Relaxed point defects in Ni4AlGe3 (Cm)

Each is one defect in a periodic cell, named by the atoms that it adds and removes. Nearby atoms may have rearranged, and its site needn't be the most stable one. Unless it was free, the lattice is the bulk crystal's, which may come from another functional.

One Ni vacancy (Al9Ge27Ni35), relaxed in r2SCAN:
71
Lattice="-6.7856 -5.7707 4.7343 6.7856 -5.7707 -4.7343 -3.0295 0 14.1982" pbc="T T T"
Ni 3.68 -5.771 -1.562
Ge 2.319 -7.706 -0.798
Ge 2.319 -3.835 -0.798
Ni 0.008 -7.688 0.005
Ni 0.008 -3.853 0.005
Ni -0.014 0 0.073
Ge 3.459 -5.771 0.838
Ge 0.488 -9.659 1.419
Ge 0.444 -5.771 1.392
Ge 0.488 -1.882 1.419
Ni 2.033 -7.663 1.588
Ni 2.033 -3.878 1.588
Ni -0.486 -7.748 2.375
Ni -0.486 -3.793 2.375
Ni -3.065 -7.703 3.187
Ni 2.72 -5.771 3.204
Ni -3.065 -3.838 3.187
Al -1.562 -9.692 3.27
Al -1.573 -5.771 3.293
Al -1.562 -1.85 3.27
Ge 1.32 -7.685 3.938
Ge 1.32 -3.857 3.938
Ge -4.454 -5.771 3.951
Ni -1.005 -7.708 4.732
Ni -1.005 -3.834 4.732
Ge -3.331 -7.707 5.588
Ge 2.45 -5.771 5.615
Ge -3.331 -3.834 5.588
Ge -0.534 -9.619 6.117
Ge -0.558 -5.771 6.081
Ge -0.534 -1.923 6.117
Ni 1.019 -7.683 6.326
Ni -4.748 -5.771 6.33
Ni 1.019 -3.859 6.326
Ni -1.503 -7.691 7.106
Ni -1.503 -3.851 7.106
Ni -4.133 -7.691 7.911
Ni -4.133 -3.85 7.911
Al -2.608 -9.604 8.048
Al -2.631 -5.771 8.033
Ni 1.737 -5.771 7.953
Al -2.608 -1.937 8.048
Ge -5.607 -5.771 8.569
Ge 0.306 -7.647 8.661
Ge 0.306 -3.895 8.661
Ni -7.778 -5.771 9.445
Ni -2.02 -7.678 9.469
Ni -2.02 -3.864 9.469
Ge -4.348 -7.659 10.317
Ge -4.348 -3.882 10.317
Ge 1.541 -5.771 10.408
Ge -1.538 -9.609 10.84
Ge -1.538 -1.932 10.84
Ge -1.525 -5.771 10.854
Ni -5.783 -5.771 11.039
Ni 0.042 -7.694 11.05
Ni 0.042 -3.847 11.05
Ni -2.507 -7.694 11.841
Ni -8.299 -5.771 11.848
Ni -2.507 -3.848 11.841
Ni -5.099 -7.704 12.647
Ni -5.099 -3.837 12.647
Al -3.589 -9.617 12.799
Al -3.62 -5.771 12.771
Al -3.589 -1.924 12.799
Ge -6.483 -5.771 13.389
Ni -8.799 -5.771 14.211
Ge -5.355 -7.693 15.048
Ge -5.355 -3.848 15.048
Ni -6.777 -5.771 15.793
Ni -9.272 -5.771 16.592

One Al vacancy (Al8Ge27Ni36), relaxed in r2SCAN:
71
Lattice="-6.7856 -5.7707 4.7343 6.7856 -5.7707 -4.7343 -3.0295 0 14.1982" pbc="T T T"
Ni 3.723 -5.771 -1.536
Ge 2.335 -7.708 -0.795
Ge 2.335 -3.833 -0.795
Ge 3.456 -5.771 0.858
Ge 0.47 -9.616 1.368
Ge 0.476 -5.771 1.373
Ge 0.47 -1.926 1.368
Ni 2.027 -7.695 1.583
Ni 2.027 -3.847 1.583
Ni -0.481 -7.696 2.381
Ni -0.481 -3.845 2.381
Ni -3.058 -7.693 3.202
Ni 2.698 -5.771 3.181
Ni -3.058 -3.848 3.202
Al -1.576 -9.617 3.328
Al -1.584 -5.771 3.307
Al -1.576 -1.924 3.328
Ge 1.328 -7.714 3.922
Ge -4.464 -5.771 3.914
Ge 1.328 -3.828 3.922
Ni -1.001 -7.684 4.75
Ni -1.001 -3.857 4.75
Ge -3.331 -7.649 5.611
Ge 2.434 -5.771 5.583
Ge -3.331 -3.892 5.611
Ge -0.533 -9.6 6.134
Ge -0.511 -5.771 6.132
Ge -0.533 -1.941 6.134
Ni 1.025 -7.711 6.309
Ni -4.795 -5.771 6.284
Ni 1.025 -3.831 6.309
Ni -1.528 -7.641 7.132
Ni -7.263 -5.771 7.118
Ni -1.528 -3.9 7.132
Ni -4.06 -7.671 7.924
Ni 1.688 -5.771 7.908
Ni -4.06 -3.871 7.924
Al -2.602 -9.612 8.037
Al -2.602 -1.93 8.037
Ge 0.283 -7.67 8.656
Ge -5.404 -5.771 8.655
Ge 0.283 -3.871 8.656
Ni -2.005 -7.706 9.471
Ni -7.755 -5.771 9.473
Ni 3.738 -5.771 9.46
Ni -2.005 -3.835 9.471
Ge -4.321 -7.67 10.316
Ge 1.438 -5.771 10.329
Ge -4.321 -3.871 10.316
Ge -1.546 -9.614 10.838
Ge -1.534 -5.771 10.814
Ge -1.546 -1.927 10.838
Ni 0.017 -7.695 11.062
Ni -5.759 -5.771 11.059
Ni 0.017 -3.846 11.062
Ni -2.498 -7.683 11.844
Ni -8.279 -5.771 11.837
Ni -2.498 -3.858 11.844
Ni -5.114 -7.702 12.645
Ni -5.114 -3.839 12.645
Al -3.619 -9.612 12.768
Al -3.628 -5.771 12.773
Al -3.619 -1.929 12.768
Ge -6.483 -5.771 13.402
Ni -3.034 -7.691 14.199
Ni -8.8 -5.771 14.204
Ni -3.034 -3.85 14.199
Ge -5.355 -7.7 15.057
Ge -5.355 -3.841 15.057
Ni -6.77 -5.771 15.793
Ni -9.3 -5.771 16.573

One Ge vacancy (Al9Ge26Ni36), relaxed in r2SCAN:
71
Lattice="-6.7856 -5.7707 4.7343 6.7856 -5.7707 -4.7343 -3.0295 0 14.1982" pbc="T T T"
Ni 3.716 -5.772 -1.579
Ge 2.308 -7.729 -0.814
Ge 2.348 -3.803 -0.802
Ni -0.025 -7.684 0.017
Ni 0.006 -3.826 0.026
Ni 0.01 -0.02 -0.005
Ge 3.472 -5.785 0.8
Ge 0.469 -9.616 1.366
Ge 0.528 -5.758 1.391
Ge 0.503 -1.912 1.396
Ni 2.038 -7.728 1.564
Ni 2.044 -3.801 1.569
Ni -0.423 -7.676 2.419
Ni -0.408 -3.84 2.433
Ni 2.766 -5.761 3.047
Ni -3.007 -7.658 3.221
Ni -3.021 -3.864 3.229
Al -1.564 -9.602 3.328
Al -1.532 -5.749 3.348
Al -1.558 -1.934 3.347
Ge -4.499 -5.762 3.894
Ge 1.405 -7.539 4.007
Ge 1.407 -3.96 4.052
Ni 4.746 -5.759 4.707
Ni -0.955 -7.647 4.767
Ni -0.898 -3.851 4.796
Ni 2.191 -5.74 5.474
Ge -3.293 -7.64 5.608
Ge -3.279 -3.862 5.606
Ge -0.558 -9.612 6.084
Ge -0.174 -5.689 6.216
Ge -0.437 -1.945 6.177
Ni -4.742 -5.744 6.315
Ni 1.012 -7.822 6.397
Ni -1.469 -7.647 7.112
Ni -7.285 -5.768 7.103
Ni 4.187 -5.755 7.058
Ni -1.465 -3.861 7.131
Ni -4.098 -7.681 7.914
Ni 1.653 -5.781 7.932
Ni -4.084 -3.817 7.926
Al -2.607 -9.592 8.046
Al -2.621 -5.757 8.017
Al -2.588 -1.921 8.058
Ge 0.344 -3.84 8.632
Ge 0.301 -7.718 8.712
Ge -5.472 -5.73 8.655
Ni -2.009 -7.634 9.467
Ni -7.782 -5.773 9.467
Ni -2.005 -3.879 9.473
Ge -4.36 -7.643 10.285
Ge 1.421 -5.761 10.317
Ge -4.335 -3.865 10.337
Ge -1.672 -9.619 10.774
Ge -1.642 -1.908 10.787
Ge -1.516 -5.773 10.897
Ni -0.026 -7.748 11.09
Ni -5.77 -5.743 11.069
Ni 0 -3.788 11.064
Ni -2.565 -7.713 11.838
Ni -8.276 -5.758 11.827
Ni -2.494 -3.846 11.857
Ni -5.128 -7.696 12.598
Ni -5.08 -3.881 12.727
Al -3.647 -1.917 12.718
Al -3.659 -9.634 12.789
Al -3.596 -5.77 12.807
Ge -6.497 -5.764 13.413
Ge -5.352 -7.681 15.074
Ge -5.335 -3.86 15.128
Ni -6.84 -5.767 15.797
